Relaxed surfaces of NdO2 (C2/m)

Miller indices refer to the conventional cell with roughly a = 6.7 Å, b = 4.0 Å, c = 6.5 Å, beta = 97.9°. A slab's termination, or an adsorbate's site, needn't be the most stable one. Unless it was free, the lattice is the bulk crystal's, which may come from another functional.

A (11-1) slab (10 Nd and 20 O atoms), relaxed in r2SCAN+rVV10:
30
Lattice="3.9057 0 0 1.061 7.0897 0 0 0 29.8851" pbc="T T F"
O 0.868 1.947 7.898
O 3.795 5.321 8.152
Nd 2.823 2.993 8.586
Nd 1.944 6.948 8.859
O 0.839 4.734 9.15
O 2.827 0.818 9.685
O 2.66 3.462 10.87
O 1.726 6.748 11.348
Nd 0.699 4.493 11.683
Nd 2.688 1.319 11.949
O 2.734 6.148 12.264
O 0.726 2.341 12.748
O 4.492 4.947 14.008
O 2.487 1.122 14.487
Nd 2.531 5.955 14.83
Nd 0.612 2.788 15.055
O 3.5 0.532 15.398
O 2.556 3.796 15.877
O 2.417 6.402 17.137
O 0.408 2.595 17.621
Nd 3.299 0.335 17.936
Nd 2.443 4.25 18.202
O 1.417 1.996 18.537
O 4.388 5.281 19.015
O 3.16 0.835 20.2
O 2.304 4.01 20.735
Nd 1.198 1.796 21.026
Nd 4.225 5.75 21.299
O 3.253 3.422 21.733
O 2.274 6.796 21.987

A (201) slab (10 Nd and 20 O atoms), relaxed in r2SCAN+rVV10:
30
Lattice="4.0309 0 0 2.0155 7.6989 0 0 0 28.5696" pbc="T T F"
O 4.031 4.517 7.89
Nd 2.015 3.445 8.406
O 4.031 1.792 8.494
O 4.031 0.345 8.871
Nd 4.031 6.449 9.116
O 2.015 5.413 9.706
O 2.015 2.643 10.561
Nd 4.031 1.546 11.072
O 4.031 7.673 11.279
O 4.031 6.24 11.682
Nd 2.015 4.626 11.895
O 4.031 3.559 12.436
O 4.031 0.781 13.337
Nd 4.031 7.429 13.923
O 2.015 5.815 14.062
O 2.015 4.39 14.507
Nd 4.031 2.776 14.646
O 2.015 1.725 15.232
O 4.031 6.646 16.134
Nd 2.015 5.579 16.675
O 4.031 3.965 16.887
O 4.031 2.532 17.291
Nd 2.015 0.96 17.498
O 2.015 7.562 18.008
O 2.015 4.792 18.864
Nd 4.031 3.756 19.453
O 2.015 2.162 19.699
O 2.015 0.714 20.075
Nd 2.015 6.76 20.164
O 4.031 5.688 20.679

A (001) slab (4 Nd and 8 O atoms), relaxed in r2SCAN+rVV10:
12
Lattice="3.9057 0 0 1.8256 3.4528 0 0 0 26.5522" pbc="T T F"
O 4.779 2.879 7.794
Nd 0.996 0.6 8.34
O 2.995 1.805 9.623
O 1.964 1.183 10.5
Nd 4.014 2.418 11.787
O 0.218 0.131 12.358
O 3.984 2.4 14.195
Nd 0.189 0.114 14.765
O 2.238 1.349 16.052
O 1.207 0.727 16.929
Nd 3.206 1.931 18.213
O 5.154 3.105 18.758

A (11-1) slab (14 Nd and 28 O atoms), relaxed in r2SCAN+rVV10 with the first 12 atoms held:
42
Lattice="3.9057 0 0 1.061 7.0897 0 0 0 36.1455" pbc="T T F"
Nd 0.61 2.779 15.045
O 3.492 0.528 15.413
O 2.555 3.796 15.865
O 2.413 6.405 17.151
O 0.415 2.582 17.603
Nd 3.297 0.332 17.97
Nd 2.435 4.236 18.175
O 1.412 1.985 18.543
O 4.381 5.253 18.995
O 3.177 0.772 20.281
O 2.241 4.04 20.733
Nd 1.217 1.789 21.1
O 0.866 1.944 7.896
O 3.795 5.319 8.15
Nd 2.821 2.99 8.584
Nd 1.943 6.945 8.856
O 0.838 4.731 9.149
O 2.825 0.815 9.682
O 2.659 3.46 10.869
O 1.724 6.745 11.346
Nd 0.698 4.492 11.683
Nd 2.688 1.315 11.945
O 2.731 6.147 12.265
O 0.725 2.337 12.742
O 4.489 4.947 14.007
O 2.489 1.118 14.486
Nd 2.528 5.957 14.835
Nd 4.266 5.701 21.31
O 3.244 3.45 21.659
O 2.304 6.71 22.139
O 1.102 2.231 23.403
O 4.062 5.511 23.881
Nd 3.045 3.253 24.201
Nd 1.129 0.076 24.463
O 1.164 4.912 24.8
O 3.074 1.108 25.277
O 2.908 3.753 26.463
O 2.05 6.926 26.997
Nd 0.945 4.713 27.289
Nd 2.912 1.578 27.561
O 2.998 6.339 27.996
O 0.961 2.624 28.249
